Relaxed structures: F-43m InAs(110) on P42/nmc HfO2(001)

3 cells of InAs(110) on 6 of HfO2(001), with [1-1-2] along [100]; the film is strained by +1.4% and −4.4% in the plane and +1.5% along its normal. The learned potential PET-MAD placed the film on the substrate, for up to three pairs of terminations. DFT then relaxed up to 6 Å on each side of the interface, with the rest of the substrate held and the rest of the film rigid, and the same atoms of each slab alone.

The interface (33 As, 42 Hf, 33 In and 84 O atoms), relaxed in r2SCAN+rVV10:
192
Lattice="7.1284 0 0 0 10.6927 0 0 0 56" pbc="T T F"
O 1.755 0.008 7.188
O 5.319 0.008 7.188
O 1.755 3.572 7.188
O 5.319 3.572 7.188
O 1.755 7.136 7.188
O 5.319 7.136 7.188
Hf 1.76 1.789 8.132
Hf 5.324 1.789 8.132
Hf 1.76 5.354 8.132
Hf 5.324 5.354 8.132
Hf 1.76 8.918 8.132
Hf 5.324 8.918 8.132
O 3.543 1.791 9.065
O 7.107 1.791 9.065
O 3.543 5.355 9.065
O 7.107 5.355 9.065
O 3.543 8.92 9.065
O 7.107 8.92 9.065
O 1.761 0.007 9.797
O 5.325 0.007 9.797
O 1.761 3.571 9.797
O 5.325 3.571 9.797
O 1.761 7.135 9.797
O 5.325 7.135 9.797
Hf 3.541 0.001 10.77
Hf 7.105 0.001 10.77
Hf 3.541 3.565 10.77
Hf 7.105 3.565 10.77
Hf 3.541 7.129 10.77
Hf 7.105 7.129 10.77
O 3.56 1.783 11.769
O 7.124 1.783 11.769
O 3.56 5.347 11.769
O 7.124 5.347 11.769
O 3.56 8.911 11.769
O 7.124 8.911 11.769
O 1.784 0 12.367
O 5.348 0 12.367
O 1.784 3.564 12.367
O 5.348 3.564 12.367
O 1.784 7.129 12.367
O 5.348 7.129 12.367
Hf 1.782 1.782 13.38
Hf 5.346 1.782 13.38
Hf 1.782 5.346 13.38
Hf 5.346 5.346 13.38
Hf 1.782 8.911 13.38
Hf 5.346 8.911 13.38
O 0 1.782 14.418
O 3.564 1.782 14.418
O 0 5.346 14.418
O 3.564 5.346 14.418
O 0 8.911 14.418
O 3.564 8.911 14.418
O 1.782 0 14.918
O 5.346 0 14.918
O 1.782 3.564 14.918
O 5.346 3.564 14.918
O 1.782 7.128 14.918
O 5.346 7.128 14.918
Hf 0 0 15.956
Hf 3.564 0 15.956
Hf 0 3.564 15.956
Hf 3.564 3.564 15.956
Hf 0 7.128 15.956
Hf 3.564 7.128 15.956
O 0 1.782 16.994
O 3.564 1.782 16.994
O 0 5.346 16.994
O 3.564 5.346 16.994
O 0 8.911 16.994
O 3.564 8.911 16.994
O 1.782 0 17.494
O 5.346 0 17.494
O 1.782 3.564 17.494
O 5.346 3.564 17.494
O 1.782 7.128 17.494
O 5.346 7.128 17.494
Hf 1.782 1.782 18.532
Hf 5.346 1.782 18.532
Hf 1.782 5.346 18.532
Hf 5.346 5.346 18.532
Hf 1.782 8.911 18.532
Hf 5.346 8.911 18.532
O 7.124 1.751 19.532
O 3.568 1.936 19.544
O 0.007 5.323 19.547
O 3.563 5.419 19.53
O 7.127 9.098 19.512
O 3.571 8.865 19.556
O 5.406 7.163 19.977
O 1.847 0.055 20.119
O 5.234 0.063 20.243
O 1.765 3.583 20.196
O 5.345 3.622 20.193
O 1.691 7.209 20.165
Hf 3.617 7.147 20.964
Hf 0.023 10.687 21.028
Hf 0.022 3.577 21.175
Hf 3.59 3.565 21.167
Hf 7.045 7.115 21.2
Hf 3.496 10.681 21.312
O 3.188 5.433 22.01
O 6.637 9.002 22.027
O 6.869 1.711 22.051
O 6.958 5.346 22.095
O 3.188 8.804 22.12
O 3.274 1.816 22.175
O 5.157 7.091 22.513
O 1.556 10.543 22.843
O 4.792 3.666 23.015
O 1.109 3.566 23.075
O 1.166 7.173 23.113
O 4.669 10.634 23.247
Hf 1.163 1.669 23.713
Hf 5.402 8.811 23.684
Hf 4.274 5.612 23.783
Hf 1.993 8.785 23.906
Hf 4.748 1.895 23.997
Hf 0.816 5.38 24.012
O 3.749 7.806 24.469
O 6.635 1.473 24.665
O 2.659 5.133 24.738
O 2.848 1.9 24.819
O 6.014 5.501 24.755
O 7.075 8.986 24.773
As 2.842 9.984 26.531
As 5.136 2.923 26.704
As 0.806 6.465 26.768
In 0.434 9.023 26.963
In 2.83 1.855 27.051
In 5.608 5.435 27.052
In 3.82 9.07 28.81
In 6.219 1.99 28.867
As 4.118 6.478 28.946
As 6.238 10.059 28.93
As 1.501 2.924 28.996
In 1.722 5.538 28.984
In 2.727 1.962 31.112
As 5.152 2.903 31.096
In 5.185 5.543 31.145
As 0.478 6.485 31.096
In 0.342 9.121 31.087
As 2.786 10.019 31.056
In 6.302 1.985 33.279
As 1.603 2.909 33.279
In 1.55 5.549 33.279
As 3.979 6.473 33.279
In 3.926 9.114 33.279
As 6.355 10.037 33.279
In 2.738 1.985 35.464
As 5.167 2.909 35.464
In 5.114 5.549 35.464
As 0.414 6.473 35.464
In 0.362 9.114 35.464
As 2.791 10.037 35.464
In 6.302 1.985 37.649
As 1.603 2.909 37.649
In 1.55 5.549 37.649
As 3.979 6.473 37.649
In 3.926 9.114 37.649
As 6.355 10.037 37.649
In 2.738 1.985 39.834
As 5.167 2.909 39.834
In 5.114 5.549 39.834
As 0.414 6.473 39.834
In 0.362 9.114 39.834
As 2.791 10.037 39.834
In 6.302 1.985 42.02
As 1.603 2.909 42.019
In 1.55 5.549 42.02
As 3.979 6.473 42.019
In 3.926 9.114 42.02
As 6.355 10.037 42.019
In 2.746 1.964 44.171
As 5.186 2.886 44.223
In 5.122 5.528 44.171
As 0.434 6.45 44.223
In 0.37 9.092 44.171
As 2.81 10.014 44.223
As 1.602 2.916 46.35
As 3.978 6.48 46.35
As 6.354 10.044 46.35
In 6.299 1.999 46.467
In 1.546 5.563 46.467
In 3.923 9.128 46.467
In 3.091 1.703 48.095
In 5.467 5.267 48.095
In 0.715 8.831 48.095
As 5.347 2.765 48.83
As 0.595 6.329 48.83
As 2.971 9.893 48.83

The strained slab of F-43m InAs(110) alone (33 As and 33 In atoms), relaxed in r2SCAN+rVV10:
66
Lattice="7.1284 0 0 0 10.6927 0 0 0 35.84" pbc="T T F"
As 5.379 2.76 6.731
As 0.627 6.324 6.731
As 3.003 9.889 6.731
In 3.125 1.698 7.464
In 5.501 5.263 7.464
In 0.749 8.827 7.464
In 6.327 1.985 9.085
In 1.575 5.549 9.085
In 3.951 9.113 9.085
As 1.636 2.901 9.223
As 4.012 6.465 9.223
As 6.388 10.03 9.223
As 5.225 2.872 11.337
As 0.473 6.436 11.337
As 2.849 10 11.337
In 2.785 1.951 11.399
In 5.161 5.515 11.399
In 0.409 9.079 11.399
As 1.635 2.898 13.55
As 4.011 6.462 13.55
As 6.387 10.026 13.55
In 6.335 1.974 13.55
In 1.582 5.538 13.55
In 3.958 9.103 13.55
In 2.77 1.974 15.735
As 5.199 2.898 15.735
In 5.146 5.538 15.735
As 0.447 6.462 15.735
In 0.394 9.103 15.735
As 2.823 10.026 15.735
In 6.335 1.974 17.92
As 1.635 2.898 17.92
In 1.582 5.538 17.92
As 4.011 6.462 17.92
In 3.958 9.103 17.92
As 6.387 10.026 17.92
In 2.77 1.974 20.105
As 5.199 2.898 20.105
In 5.146 5.538 20.105
As 0.447 6.462 20.105
In 0.394 9.103 20.105
As 2.823 10.026 20.105
In 6.335 1.974 22.29
As 1.635 2.898 22.29
In 1.582 5.538 22.29
As 4.011 6.462 22.29
In 3.958 9.103 22.29
As 6.387 10.026 22.29
In 2.779 1.953 24.442
In 5.155 5.517 24.442
In 0.402 9.081 24.442
As 5.218 2.875 24.494
As 0.466 6.439 24.494
As 2.842 10.003 24.494
As 1.634 2.905 26.621
As 4.01 6.469 26.621
As 6.387 10.033 26.621
In 6.331 1.988 26.738
In 1.579 5.553 26.738
In 3.955 9.117 26.738
In 3.123 1.692 28.366
In 5.499 5.256 28.366
In 0.747 8.82 28.366
As 5.38 2.754 29.101
As 0.627 6.318 29.101
As 3.004 9.883 29.101
